Relaxed structures from a DFT study of Cl substituting for Al at the coincidence interface of RuAl(110) with Ti-terminated TiN(111)

They can include metastable forms and reference structures, such as a clean host or a free molecule. Learned potentials proposed many of the starting structures, and made any amorphous part.

A periodic cell (Al77ClN63Ru78Ti84), relaxed in r2SCAN with the first 68 atoms held:
303
Lattice="-2.9827 8.4365 0 -17.8964 -4.2182 0 0.049 0.2962 22.4024" pbc="T T T"
N -12.57 -0.913 18.349
N -15.535 -0.338 18.343
N -14.607 4.693 18.337
N -14.542 -3.151 18.364
N -17.485 -2.55 18.403
N -9.612 -1.518 18.416
N -18.515 0.248 18.357
N -7.617 0.705 18.439
N -10.617 1.309 18.4
N -13.598 1.882 18.378
N -16.556 2.457 18.387
N -19.497 3.048 18.406
N -8.658 3.514 18.415
N -11.647 4.104 18.364
N -3.623 5.074 18.389
N -6.622 5.694 18.447
N -4.571 7.875 18.431
N -4.587 0.071 18.464
N -2.596 2.283 18.455
N -5.631 2.909 18.454
N -9.627 6.313 18.472
Ti -12.896 -2.577 19.523
Ti -15.791 -1.997 19.533
Ti -11.995 2.434 19.497
Ti -0.883 2.808 19.515
Ti -14.958 3.036 19.514
Ti -12.997 5.222 19.54
Ti -4.922 6.165 19.546
Ti -7.98 -0.923 19.558
Ti -10.929 -0.317 19.562
Ti -13.887 0.222 19.587
Ti -2.849 0.608 19.623
Ti -16.855 0.752 19.596
Ti -5.904 1.201 19.615
Ti -8.972 1.828 19.593
Ti -3.946 3.429 19.582
Ti -17.883 3.623 19.553
Ti -7.011 4.033 19.61
Ti -10.038 4.619 19.611
Ti -1.94 5.539 19.564
Ti -7.95 6.827 19.589
Ti -2.895 8.449 19.572
Ru -15.34 4.634 21.64
Ru -18.453 4.808 21.649
Ru -12.335 0.42 21.672
Ru -9.36 0.365 21.673
Ru -15.378 0.53 21.69
Ru -18.414 0.641 21.697
Ru -0.652 0.641 21.748
Ru -12.19 4.625 21.726
Ru -3.452 4.836 21.716
Ru -6.486 0.363 21.788
Ru -9.165 4.659 21.817
Ru -6.302 4.822 21.774
Al -10.859 -1.746 21.929
Al -13.932 -1.593 21.899
Al -17.003 -1.483 21.92
Ru -3.638 0.549 21.852
Al -13.752 2.548 21.922
Al -10.732 2.527 21.921
Al -16.845 2.63 21.941
Al -7.798 2.546 21.99
Al -4.996 2.647 22.024
Al -2.088 2.718 21.974
Al -19.919 2.755 21.967
Al -10.791 6.669 22.092
Al -4.99 6.977 22.1
Al -7.888 6.814 22.215
Al -16.953 -3.953 1.531
Ru -15.447 -1.88 1.531
Ru -12.425 -1.936 1.522
Al -16.935 0.246 1.506
Al -13.909 0.187 1.491
Al -10.907 0.156 1.509
Ru -15.398 2.307 1.54
Al -16.917 4.434 1.487
Al -13.889 4.38 1.502
Al -2.033 4.484 1.544
Ru -9.428 -1.963 1.6
Ru -18.444 -1.842 1.586
Al -7.956 0.174 1.601
Al -2.049 0.268 1.627
Ru -12.384 2.271 1.553
Ru -9.414 2.278 1.599
Ru -6.463 2.311 1.644
Ru -18.426 2.361 1.559
Ru -3.511 2.355 1.632
Al -10.883 4.365 1.6
Al -4.968 4.452 1.624
Ru -3.509 6.6 1.638
Al -5.015 0.219 1.677
Al -7.902 4.406 1.667
Ru -9.439 6.494 1.733
Ru -6.46 6.567 1.74
Al -13.925 -1.905 3.64
Ru -18.418 0.222 3.643
Ru -15.421 0.208 3.604
Ru -12.419 0.195 3.613
Ru -18.404 4.437 3.631
Ru -15.414 4.416 3.616
Al -16.918 -1.891 3.676
Al -10.942 -1.915 3.673
Ru -9.442 0.194 3.673
Ru -6.473 0.204 3.749
Ru -0.507 0.231 3.689
Al -19.892 2.334 3.72
Al -16.917 2.32 3.657
Al -13.916 2.306 3.656
Al -10.928 2.305 3.7
Al -2.01 2.33 3.74
Ru -12.43 4.405 3.664
Ru -9.44 4.413 3.74
Ru -3.488 4.445 3.712
Ru -3.5 0.224 3.761
Al -7.951 2.314 3.759
Al -4.98 2.326 3.779
Ru -6.455 4.43 3.758
Al -10.951 6.523 3.773
Al -7.954 6.536 3.836
Al -4.965 6.551 3.809
Al -16.916 0.195 5.7
Al -13.926 0.208 5.676
Al -10.929 0.22 5.736
Al -16.904 4.418 5.731
Al -13.935 4.43 5.744
Ru -18.388 -1.921 5.816
Ru -15.406 -1.915 5.758
Ru -12.429 -1.895 5.758
Ru -9.468 -1.888 5.813
Al -7.96 0.224 5.824
Al -1.969 0.199 5.823
Ru -18.396 2.299 5.802
Ru -15.43 2.312 5.756
Ru -12.443 2.331 5.777
Ru -9.462 2.342 5.835
Al -19.873 4.414 5.772
Al -10.959 4.443 5.806
Al -1.989 4.406 5.79
Al -5.009 0.217 5.901
Ru -6.474 2.329 5.894
Ru -3.484 2.301 5.879
Al -7.967 4.442 5.864
Al -4.971 4.425 5.861
Ru -6.463 6.541 5.909
Ru -3.461 6.518 5.866
Ru -9.464 6.555 5.892
Al -13.882 -1.911 7.834
Ru -15.421 0.175 7.772
Ru -12.441 0.251 7.781
Al -13.986 2.333 7.844
Al -16.853 -1.963 7.89
Al -10.948 -1.87 7.889
Ru -18.365 0.149 7.872
Ru -0.455 0.149 7.926
Ru -9.474 0.265 7.876
Al -16.912 2.294 7.889
Al -10.992 2.379 7.909
Ru -18.37 4.39 7.879
Ru -15.418 4.434 7.867
Ru -12.476 4.452 7.901
Ru -6.533 0.245 8.041
Ru -3.432 0.191 7.957
Al -19.849 2.261 7.969
Al -4.967 2.302 8.012
Al -1.935 2.268 7.974
Al -8.034 2.38 7.98
Ru -6.486 4.434 7.994
Ru -3.451 4.379 7.953
Ru -9.502 4.495 7.963
Al -4.943 6.491 8.001
Al -11.011 6.573 7.958
Al -7.972 6.572 8.01
Al -13.946 0.224 9.698
Al -16.836 0.063 9.819
Al -11.005 0.394 9.822
Al -19.744 4.325 9.941
Al -1.896 4.301 9.944
Al -16.83 4.398 9.89
Al -14.031 4.502 9.923
Al -1.836 0.096 9.999
Al -4.761 0.19 10.015
Al -4.971 4.41 9.971
Al -11.12 4.498 9.988
Al -8.089 4.529 9.997
Ru -15.204 -1.947 10.066
Ru -12.352 -1.739 10.123
Ru -15.531 2.22 10.142
Ru -12.681 2.375 10.092
Ru -18.195 -2.03 10.167
Ru -9.51 -1.815 10.226
Ru -18.376 2.212 10.196
Ru -6.541 2.421 10.197
Ru -9.665 2.486 10.188
Ru -3.417 6.4 10.218
Ru -6.442 6.502 10.224
Ru -9.539 6.635 10.184
Ru -3.363 2.266 10.258
Cl -7.498 0.377 10.638
Ti -12.96 -2.583 12.295
Ti -16.008 -1.989 12.294
Ti -13.898 0.228 12.323
Ti -11.803 2.437 12.292
Ti -1.04 2.825 12.344
Ti -14.831 3.025 12.302
Ti -17.893 3.63 12.333
Ti -12.872 5.226 12.31
Ti -1.998 5.737 12.349
Ti -4.974 6.304 12.324
Ti -7.935 6.823 12.327
Ti -7.96 -1.08 12.418
Ti -10.906 -0.468 12.356
Ti -3.054 0.612 12.389
Ti -16.916 0.892 12.368
Ti -5.909 1.234 12.431
Ti -8.862 1.853 12.366
Ti -3.943 3.444 12.367
Ti -6.861 4.031 12.395
Ti -9.855 4.637 12.408
Ti -3.057 8.466 12.402
N -12.22 0.745 13.44
N -11.244 -2.094 13.479
N -14.272 -1.452 13.452
N -17.267 -0.818 13.486
N -6.279 -0.454 13.541
N -9.244 0.143 13.479
N -1.366 1.17 13.516
N -15.217 1.363 13.469
N -18.214 1.982 13.527
N -10.194 2.951 13.538
N -13.182 3.538 13.498
N -2.332 4.009 13.512
N -16.209 4.147 13.46
N -5.275 4.603 13.531
N -19.241 4.774 13.462
N -8.238 5.169 13.529
N -11.229 5.723 13.524
N -4.293 1.774 13.56
N -7.239 2.365 13.564
N -3.318 6.809 13.561
N -6.302 7.397 13.571
Ti -14.587 -3.135 14.644
Ti -17.563 -2.52 14.689
Ti -9.578 -1.551 14.707
Ti -12.579 -0.931 14.673
Ti -15.575 -0.322 14.669
Ti -18.566 0.303 14.704
Ti -7.614 0.682 14.748
Ti -10.574 1.267 14.69
Ti -13.543 1.86 14.655
Ti -2.644 2.297 14.724
Ti -16.533 2.492 14.677
Ti -19.523 3.115 14.709
Ti -11.561 4.098 14.715
Ti -14.572 4.698 14.672
Ti -3.639 5.134 14.719
Ti -6.613 5.712 14.722
Ti -9.574 6.3 14.733
Ti -4.636 0.082 14.787
Ti -5.608 2.9 14.759
Ti -8.566 3.496 14.755
Ti -4.629 7.931 14.751
N -12.907 -2.607 15.908
N -15.884 -2.004 15.923
N -10.923 -0.39 15.933
N -13.903 0.206 15.91
N -16.881 0.807 15.928
N -11.912 2.412 15.931
N -14.894 3.013 15.916
N -17.874 3.626 15.933
N -12.91 5.231 15.938
N -7.935 -0.991 15.979
N -2.969 0.623 15.996
N -5.949 1.228 16.007
N -8.931 1.823 15.973
N -0.975 2.824 15.957
N -3.962 3.432 15.985
N -6.944 4.043 15.998
N -9.924 4.642 15.975
N -1.969 5.638 15.959
N -4.957 6.25 15.989
N -7.935 6.849 16.005
N -2.963 8.452 15.961
Ti -14.213 -1.465 17.144
Ti -13.266 3.557 17.149
Ti -11.241 -2.055 17.168
Ti -17.205 -0.875 17.17
Ti -6.283 -0.451 17.242
Ti -9.281 0.165 17.214
Ti -12.26 0.758 17.182
Ti -1.29 1.14 17.229
Ti -15.221 1.346 17.19
Ti -18.197 1.922 17.199
Ti -7.271 2.355 17.24
Ti -10.272 2.962 17.189
Ti -2.311 3.942 17.21
Ti -16.231 4.161 17.157
Ti -5.304 4.564 17.236
Ti -19.194 4.759 17.194
Ti -11.27 5.78 17.224
Ti -3.269 6.755 17.215
Ti -6.266 7.376 17.247
Ti -4.269 1.755 17.272
Ti -8.297 5.194 17.253

A periodic cell (Al77ClN63Ru78Ti84), relaxed in r2SCAN with the first 68 atoms held:
303
Lattice="-2.9827 8.4365 0 -17.8964 -4.2182 0 0.049 0.2962 22.4024" pbc="T T T"
N -12.57 -0.913 18.349
N -15.535 -0.338 18.343
N -14.607 4.693 18.337
N -14.542 -3.151 18.364
N -17.485 -2.55 18.403
N -9.612 -1.518 18.416
N -18.515 0.248 18.357
N -7.617 0.705 18.439
N -10.617 1.309 18.4
N -13.598 1.882 18.378
N -16.556 2.457 18.387
N -19.497 3.048 18.406
N -8.658 3.514 18.415
N -11.647 4.104 18.364
N -3.623 5.074 18.389
N -6.622 5.694 18.447
N -4.571 7.875 18.431
N -4.587 0.071 18.464
N -2.596 2.283 18.455
N -5.631 2.909 18.454
N -9.627 6.313 18.472
Ti -12.896 -2.577 19.523
Ti -15.791 -1.997 19.533
Ti -11.995 2.434 19.497
Ti -0.883 2.808 19.515
Ti -14.958 3.036 19.514
Ti -12.997 5.222 19.54
Ti -4.922 6.165 19.546
Ti -7.98 -0.923 19.558
Ti -10.929 -0.317 19.562
Ti -13.887 0.222 19.587
Ti -2.849 0.608 19.623
Ti -16.855 0.752 19.596
Ti -5.904 1.201 19.615
Ti -8.972 1.828 19.593
Ti -3.946 3.429 19.582
Ti -17.883 3.623 19.553
Ti -7.011 4.033 19.61
Ti -10.038 4.619 19.611
Ti -1.94 5.539 19.564
Ti -7.95 6.827 19.589
Ti -2.895 8.449 19.572
Ru -15.34 4.634 21.64
Ru -18.453 4.808 21.649
Ru -12.335 0.42 21.672
Ru -9.36 0.365 21.673
Ru -15.378 0.53 21.69
Ru -18.414 0.641 21.697
Ru -0.652 0.641 21.748
Ru -12.19 4.625 21.726
Ru -3.452 4.836 21.716
Ru -6.486 0.363 21.788
Ru -9.165 4.659 21.817
Ru -6.302 4.822 21.774
Al -10.859 -1.746 21.929
Al -13.932 -1.593 21.899
Al -17.003 -1.483 21.92
Ru -3.638 0.549 21.852
Al -13.752 2.548 21.922
Al -10.732 2.527 21.921
Al -16.845 2.63 21.941
Al -7.798 2.546 21.99
Al -4.996 2.647 22.024
Al -2.088 2.718 21.974
Al -19.919 2.755 21.967
Al -10.791 6.669 22.092
Al -4.99 6.977 22.1
Al -7.888 6.814 22.215
Al -16.964 -3.947 1.521
Ru -15.447 -1.877 1.528
Ru -12.423 -1.932 1.522
Al -13.911 0.191 1.499
Al -10.908 0.159 1.51
Al -16.935 0.25 1.509
Ru -15.398 2.31 1.538
Al -16.916 4.437 1.485
Al -13.882 4.38 1.498
Al -2.033 4.488 1.542
Ru -9.428 -1.958 1.601
Ru -18.45 -1.835 1.579
Al -7.958 0.178 1.602
Al -2.049 0.272 1.621
Ru -12.382 2.271 1.553
Ru -9.414 2.282 1.598
Ru -6.464 2.315 1.644
Ru -18.428 2.367 1.555
Ru -3.514 2.358 1.631
Al -10.887 4.367 1.6
Al -4.97 4.456 1.62
Ru -3.512 6.601 1.635
Al -5.018 0.221 1.676
Al -7.904 4.408 1.663
Ru -9.442 6.496 1.735
Ru -6.463 6.569 1.738
Al -13.923 -1.905 3.636
Ru -18.426 0.231 3.643
Ru -15.429 0.197 3.614
Ru -12.411 0.186 3.621
Al -16.916 2.318 3.645
Al -13.914 2.305 3.648
Ru -18.424 4.446 3.612
Ru -15.4 4.426 3.604
Al -16.937 -1.885 3.654
Al -10.933 -1.911 3.677
Ru -9.442 0.201 3.675
Ru -6.478 0.208 3.746
Ru -0.517 0.232 3.687
Al -19.899 2.338 3.716
Al -10.926 2.307 3.701
Al -2.013 2.336 3.734
Ru -12.428 4.409 3.667
Ru -9.442 4.419 3.735
Ru -3.493 4.449 3.704
Ru -3.496 0.229 3.752
Al -7.954 2.318 3.76
Al -4.983 2.33 3.777
Ru -6.458 4.437 3.752
Al -10.957 6.53 3.781
Al -7.958 6.543 3.836
Al -4.97 6.554 3.805
Al -13.924 0.287 5.65
Al -16.918 4.329 5.611
Al -16.927 0.21 5.706
Al -10.928 0.241 5.741
Al -13.934 4.446 5.746
Ru -18.387 -1.913 5.8
Ru -15.397 -1.896 5.792
Ru -12.454 -1.866 5.828
Ru -9.476 -1.871 5.83
Al -7.969 0.231 5.827
Al -1.98 0.21 5.834
Ru -18.413 2.3 5.806
Ru -15.425 2.332 5.757
Ru -12.434 2.359 5.777
Ru -9.456 2.356 5.847
Al -19.885 4.417 5.762
Al -2 4.408 5.785
Al -10.961 4.463 5.812
Al -4.979 0.223 5.868
Ru -6.475 2.336 5.892
Ru -3.485 2.313 5.875
Al -4.97 4.43 5.851
Al -7.969 4.452 5.856
Ru -6.463 6.548 5.905
Ru -3.471 6.526 5.86
Ru -9.467 6.564 5.896
Cl -13.951 -2.186 7.525
Ru -15.428 0.215 7.776
Ru -12.444 0.285 7.793
Al -16.943 -1.925 7.897
Ru -18.393 0.169 7.875
Ru -0.446 0.154 7.927
Ru -9.459 0.299 7.917
Al -16.911 2.296 7.886
Al -13.985 2.363 7.852
Al -11.009 2.391 7.917
Ru -18.351 4.448 7.89
Ru -15.445 4.503 7.884
Ru -12.488 4.477 7.917
Al -10.877 -1.817 7.954
Ru -3.452 0.198 7.978
Ru -6.476 0.258 7.985
Al -19.866 2.27 7.965
Al -4.966 2.321 8.022
Al -1.951 2.27 7.968
Al -7.989 2.387 8.008
Ru -3.463 4.393 7.952
Ru -9.504 4.487 7.957
Ru -6.484 4.452 7.968
Al -4.948 6.512 8.003
Al -10.974 6.602 7.996
Al -7.976 6.57 8.019
Al -13.943 0.258 9.71
Al -16.85 0.088 9.809
Al -11.022 0.414 9.833
Al -19.751 4.339 9.944
Al -14.036 4.523 9.938
Al -1.847 0.102 9.992
Al -4.917 0.213 10.015
Al -7.982 0.371 9.991
Al -1.921 4.301 9.951
Al -16.828 4.385 9.968
Al -4.989 4.427 9.972
Al -11.103 4.532 9.99
Al -8.078 4.515 9.988
Ru -15.195 -1.923 10.077
Ru -15.529 2.24 10.135
Ru -12.669 2.41 10.109
Ru -18.204 -2.019 10.17
Ru -12.328 -1.699 10.242
Ru -9.471 -1.741 10.247
Ru -18.387 2.226 10.178
Ru -9.633 2.446 10.188
Ru -3.422 6.413 10.217
Ru -6.454 6.526 10.224
Ru -9.494 6.639 10.241
Ru -3.378 2.247 10.264
Ru -6.488 2.426 10.274
Ti -12.935 -2.584 12.321
Ti -15.991 -1.992 12.261
Ti -13.877 0.223 12.332
Ti -11.796 2.436 12.31
Ti -1.042 2.826 12.348
Ti -14.821 3.023 12.309
Ti -12.864 5.223 12.334
Ti -4.982 6.303 12.32
Ti -7.949 6.834 12.326
Ti -7.927 -1.063 12.355
Ti -10.882 -0.464 12.36
Ti -3.061 0.615 12.381
Ti -16.913 0.89 12.366
Ti -5.958 1.194 12.39
Ti -8.84 1.829 12.377
Ti -3.953 3.43 12.36
Ti -17.889 3.62 12.355
Ti -6.879 4.018 12.398
Ti -9.842 4.622 12.417
Ti -2 5.735 12.351
Ti -3.054 8.464 12.402
N -12.208 0.74 13.448
N -11.23 -2.086 13.495
N -14.264 -1.454 13.458
N -17.26 -0.821 13.48
N -9.24 0.133 13.504
N -1.367 1.169 13.511
N -15.212 1.358 13.469
N -4.311 1.769 13.549
N -18.213 1.977 13.528
N -13.178 3.538 13.506
N -2.339 4.008 13.508
N -16.205 4.141 13.478
N -5.281 4.597 13.526
N -19.239 4.772 13.462
N -8.238 5.173 13.535
N -11.217 5.747 13.518
N -6.282 -0.47 13.567
N -7.229 2.362 13.575
N -10.187 2.951 13.552
N -3.322 6.806 13.559
N -6.301 7.393 13.572
Ti -14.589 -3.136 14.65
Ti -17.56 -2.522 14.684
Ti -9.568 -1.546 14.707
Ti -12.568 -0.93 14.686
Ti -15.573 -0.324 14.668
Ti -18.569 0.302 14.703
Ti -7.61 0.677 14.745
Ti -10.567 1.274 14.693
Ti -13.539 1.861 14.66
Ti -2.642 2.296 14.721
Ti -16.53 2.484 14.682
Ti -19.526 3.11 14.711
Ti -11.562 4.092 14.727
Ti -14.566 4.694 14.684
Ti -3.64 5.132 14.716
Ti -6.615 5.71 14.725
Ti -9.575 6.296 14.732
Ti -4.63 7.931 14.747
Ti -4.639 0.084 14.77
Ti -5.606 2.893 14.758
Ti -8.57 3.498 14.766
N -12.905 -2.607 15.913
N -15.883 -2.005 15.922
N -10.918 -0.39 15.939
N -13.902 0.206 15.913
N -16.88 0.804 15.928
N -11.91 2.413 15.936
N -14.893 3.01 15.92
N -17.874 3.623 15.934
N -12.907 5.234 15.94
N -7.931 -0.99 15.982
N -2.97 0.623 15.993
N -5.947 1.225 16.007
N -8.926 1.82 15.979
N -0.975 2.821 15.954
N -3.963 3.43 15.983
N -6.942 4.042 15.999
N -9.923 4.641 15.982
N -1.971 5.635 15.959
N -4.957 6.249 15.988
N -7.933 6.849 16.005
N -2.963 8.451 15.96
Ti -14.213 -1.466 17.145
Ti -11.24 -2.057 17.174
Ti -17.206 -0.877 17.166
Ti -6.281 -0.45 17.24
Ti -9.28 0.164 17.215
Ti -12.26 0.759 17.185
Ti -1.291 1.14 17.228
Ti -15.221 1.344 17.191
Ti -18.196 1.921 17.199
Ti -7.269 2.356 17.242
Ti -10.271 2.962 17.191
Ti -13.264 3.556 17.151
Ti -2.312 3.941 17.208
Ti -16.231 4.162 17.158
Ti -5.304 4.564 17.237
Ti -19.194 4.759 17.194
Ti -11.267 5.78 17.225
Ti -3.269 6.754 17.213
Ti -6.265 7.377 17.247
Ti -4.268 1.754 17.271
Ti -8.295 5.193 17.258

A slab (Al77ClN63Ru78Ti84, net moment 18.1 μB), relaxed in r2SCAN with the first 68 atoms held:
303
Lattice="-2.9827 8.4365 0 -17.8964 -4.2182 0 0 0 33.09" pbc="T T F"
N -14.542 -3.151 12.512
N -12.57 -0.913 12.497
N -15.535 -0.338 12.491
N -18.515 0.248 12.505
N -10.617 1.309 12.548
N -13.598 1.882 12.526
N -16.556 2.457 12.535
N -11.647 4.104 12.512
N -14.607 4.693 12.485
N -3.623 5.074 12.537
N -17.485 -2.55 12.551
N -9.612 -1.518 12.564
N -4.587 0.071 12.612
N -7.617 0.705 12.587
N -2.596 2.283 12.603
N -5.631 2.909 12.602
N -19.497 3.048 12.554
N -8.658 3.514 12.564
N -6.622 5.694 12.595
N -9.627 6.313 12.62
N -4.571 7.875 12.579
Ti -11.995 2.434 13.645
Ti -12.896 -2.577 13.671
Ti -15.791 -1.997 13.681
Ti -18.78 -1.41 13.663
Ti -7.98 -0.923 13.706
Ti -10.929 -0.317 13.71
Ti -13.887 0.222 13.735
Ti -16.855 0.752 13.744
Ti -19.837 1.321 13.712
Ti -8.972 1.828 13.741
Ti -14.958 3.036 13.662
Ti -3.946 3.429 13.73
Ti -17.883 3.623 13.701
Ti -20.792 4.231 13.72
Ti -12.997 5.222 13.688
Ti -4.922 6.165 13.694
Ti -7.95 6.827 13.738
Ti -2.849 0.608 13.771
Ti -5.904 1.201 13.764
Ti -7.011 4.033 13.758
Ti -10.038 4.619 13.76
Ru -15.47 -3.628 15.797
Ru -12.335 0.42 15.821
Ru -9.36 0.365 15.821
Ru -15.378 0.53 15.838
Ru -18.414 0.641 15.845
Ru -15.34 4.634 15.788
Ru -6.486 0.363 15.936
Ru -0.652 0.641 15.897
Ru -12.19 4.625 15.875
Ru -6.302 4.822 15.922
Ru -3.452 4.836 15.864
Al -13.932 -1.593 16.047
Ru -3.638 0.549 16
Ru -9.165 4.659 15.965
Al -10.859 -1.746 16.077
Al -17.003 -1.483 16.068
Al -13.752 2.548 16.07
Al -10.732 2.527 16.069
Al -7.798 2.546 16.138
Al -16.845 2.63 16.089
Al -2.088 2.718 16.123
Al -19.919 2.755 16.115
Al -7.808 -1.767 16.24
Al -4.996 2.647 16.172
Al -4.99 6.977 16.248
Al -7.888 6.814 16.363
Cl -14.237 -1.466 4.67
Ti -17.883 -4.196 6.532
Ti -12.901 -2.585 6.481
Ti -15.894 -1.994 6.488
Ti -18.869 -1.394 6.532
Ti -7.921 -0.966 6.541
Ti -10.889 -0.359 6.523
Ti -13.897 0.226 6.481
Ti -16.903 0.825 6.516
Ti -19.883 1.415 6.529
Ti -8.918 1.849 6.539
Ti -11.911 2.438 6.517
Ti -14.888 3.039 6.507
Ti -17.887 3.617 6.52
Ti -9.91 4.658 6.54
Ti -12.909 5.259 6.518
Ti -2.974 0.623 6.552
Ti -5.942 1.235 6.554
Ti -3.971 3.436 6.551
Ti -6.94 4.049 6.558
Ti -4.964 6.246 6.55
Ti -7.929 6.864 6.557
N -16.222 -3.676 7.628
N -11.242 -2.044 7.623
N -14.229 -1.454 7.636
N -17.216 -0.858 7.632
N -12.236 0.758 7.621
N -15.23 1.353 7.61
N -18.217 1.95 7.635
N -10.253 2.979 7.644
N -13.235 3.575 7.624
N -16.223 4.165 7.61
N -11.245 5.79 7.644
N -6.275 -0.439 7.675
N -9.251 0.167 7.65
N -1.311 1.149 7.657
N -4.29 1.76 7.677
N -7.269 2.373 7.673
N -2.307 3.957 7.652
N -5.29 4.572 7.677
N -8.265 5.186 7.673
N -3.301 6.776 7.654
N -6.281 7.387 7.678
Ti -14.566 -3.147 8.822
Ti -17.54 -2.546 8.846
Ti -9.588 -1.516 8.846
Ti -12.565 -0.919 8.822
Ti -15.565 -0.322 8.827
Ti -18.544 0.273 8.848
Ti -10.584 1.297 8.848
Ti -13.572 1.885 8.823
Ti -16.552 2.482 8.828
Ti -19.533 3.081 8.848
Ti -14.573 4.707 8.826
Ti -4.622 0.087 8.899
Ti -7.606 0.695 8.877
Ti -2.629 2.278 8.876
Ti -5.612 2.891 8.89
Ti -8.6 3.507 8.881
Ti -11.584 4.112 8.851
Ti -3.629 5.094 8.871
Ti -6.614 5.707 8.887
Ti -9.594 6.316 8.874
Ti -4.62 7.908 8.875
N -12.907 -2.598 10.068
N -15.877 -2.01 10.078
N -18.863 -1.411 10.103
N -7.937 -0.978 10.125
N -10.921 -0.377 10.088
N -13.901 0.211 10.068
N -2.961 0.61 10.137
N -16.876 0.803 10.078
N -5.95 1.226 10.148
N -19.86 1.403 10.102
N -8.936 1.836 10.119
N -11.923 2.431 10.082
N -14.905 3.019 10.069
N -3.962 3.416 10.127
N -17.876 3.614 10.081
N -6.954 4.036 10.138
N -20.851 4.217 10.106
N -9.935 4.65 10.119
N -12.915 5.249 10.086
N -4.951 6.237 10.129
N -7.938 6.85 10.146
Ti -16.207 -3.686 11.35
Ti -11.242 -2.051 11.327
Ti -14.215 -1.462 11.309
Ti -17.206 -0.88 11.326
Ti -12.261 0.763 11.334
Ti -15.222 1.345 11.343
Ti -18.196 1.917 11.35
Ti -10.279 2.971 11.347
Ti -13.266 3.564 11.31
Ti -16.226 4.158 11.316
Ti -6.28 -0.449 11.389
Ti -9.28 0.169 11.361
Ti -1.287 1.131 11.379
Ti -4.27 1.754 11.418
Ti -7.278 2.361 11.392
Ti -2.31 3.937 11.36
Ti -5.303 4.562 11.386
Ti -8.297 5.195 11.406
Ti -11.268 5.785 11.374
Ti -3.272 6.752 11.365
Ti -6.266 7.378 11.4
Al -16.899 -3.65 18.087
Ru -9.384 -1.672 18.149
Ru -15.395 -1.576 18.083
Ru -12.378 -1.639 18.076
Ru -18.391 -1.536 18.132
Al -10.867 0.449 18.076
Al -16.877 0.546 18.078
Al -13.861 0.485 18.069
Ru -15.347 2.604 18.092
Ru -12.338 2.561 18.102
Ru -9.367 2.567 18.143
Ru -18.373 2.663 18.109
Al -16.867 4.733 18.051
Al -13.844 4.674 18.066
Al -1.972 4.785 18.104
Al -7.919 0.464 18.159
Al -4.971 0.513 18.223
Al -1.993 0.568 18.17
Ru -6.415 2.605 18.187
Ru -3.46 2.656 18.175
Al -10.841 4.656 18.152
Al -7.854 4.699 18.209
Al -4.912 4.753 18.169
Ru -3.455 6.902 18.184
Ru -9.395 6.784 18.279
Ru -6.41 6.863 18.281
Al -16.871 -1.576 20.219
Al -13.878 -1.6 20.2
Al -10.891 -1.628 20.222
Ru -18.354 0.536 20.228
Ru -15.369 0.513 20.211
Ru -12.374 0.489 20.214
Ru -0.459 0.544 20.246
Al -16.865 2.632 20.202
Al -13.864 2.6 20.212
Al -10.876 2.594 20.24
Ru -15.366 4.717 20.19
Ru -12.379 4.691 20.227
Ru -18.356 4.751 20.199
Al -7.931 -1.625 20.316
Ru -9.412 0.482 20.25
Ru -6.434 0.497 20.293
Ru -3.442 0.53 20.295
Al -19.838 2.649 20.264
Al -7.909 2.601 20.289
Al -4.928 2.627 20.303
Al -1.955 2.646 20.272
Ru -9.389 4.703 20.282
Ru -6.404 4.729 20.294
Ru -3.43 4.753 20.263
Al -4.912 6.858 20.338
Al -7.905 6.835 20.364
Al -16.853 -3.692 22.34
Ru -15.384 -1.578 22.318
Ru -12.368 -1.593 22.319
Al -13.875 0.508 22.337
Ru -15.387 2.607 22.313
Ru -12.366 2.594 22.332
Al -16.861 4.737 22.303
Al -13.878 4.713 22.314
Ru -18.35 -1.583 22.358
Ru -9.416 -1.613 22.377
Al -16.847 0.518 22.362
Al -10.91 0.5 22.384
Al -7.929 0.498 22.383
Al -4.932 0.511 22.393
Al -1.937 0.525 22.377
Ru -18.344 2.63 22.351
Ru -9.4 2.611 22.378
Ru -6.42 2.618 22.411
Ru -3.435 2.629 22.402
Al -10.901 4.716 22.362
Al -7.908 4.726 22.392
Al -4.917 4.738 22.387
Al -1.934 4.743 22.362
Ru -9.409 6.829 22.421
Ru -6.411 6.844 22.433
Ru -3.424 6.854 22.401
Al -13.865 -1.637 24.294
Al -13.893 2.661 24.295
Al -16.877 -1.6 24.435
Al -16.874 2.624 24.435
Ru -18.34 4.746 24.442
Ru -15.37 4.729 24.427
Al -10.885 -1.599 24.453
Al -7.936 -1.598 24.496
Ru -18.33 0.515 24.457
Ru -9.423 0.512 24.474
Ru -6.43 0.513 24.477
Ru -3.432 0.519 24.481
Ru -0.441 0.515 24.465
Al -19.816 2.626 24.481
Al -10.873 2.627 24.452
Al -7.923 2.623 24.506
Al -4.925 2.624 24.514
Al -1.929 2.626 24.491
Ru -12.397 4.713 24.457
Ru -9.411 4.734 24.479
Ru -6.415 4.732 24.485
Ru -3.423 4.735 24.468
Al -7.916 6.845 24.525
Al -4.913 6.841 24.52
Ru -15.315 0.502 24.611
Ru -12.442 0.524 24.623
Ru -15.215 -1.489 26.421
Ru -12.54 -1.49 26.437
Ru -15.221 2.517 26.431
Ru -12.546 2.515 26.427
Al -16.793 -3.65 26.533
Al -16.809 4.639 26.495
Al -10.959 4.681 26.544
Al -1.94 4.722 26.541
Al -13.934 4.828 26.501
Ru -18.329 -1.603 26.573
Ru -9.412 -1.596 26.585
Al -16.935 0.513 26.614
Al -10.82 0.517 26.627
Al -7.911 0.528 26.552
Al -4.948 0.499 26.56
Al -1.932 0.505 26.561
Ru -18.341 2.625 26.571
Ru -9.422 2.635 26.588
Ru -6.418 2.639 26.595
Ru -3.428 2.611 26.588
Al -7.915 4.743 26.568
Al -4.897 4.751 26.56
Ru -9.445 6.816 26.591
Ru -6.414 6.843 26.6
Ru -3.386 6.871 26.584
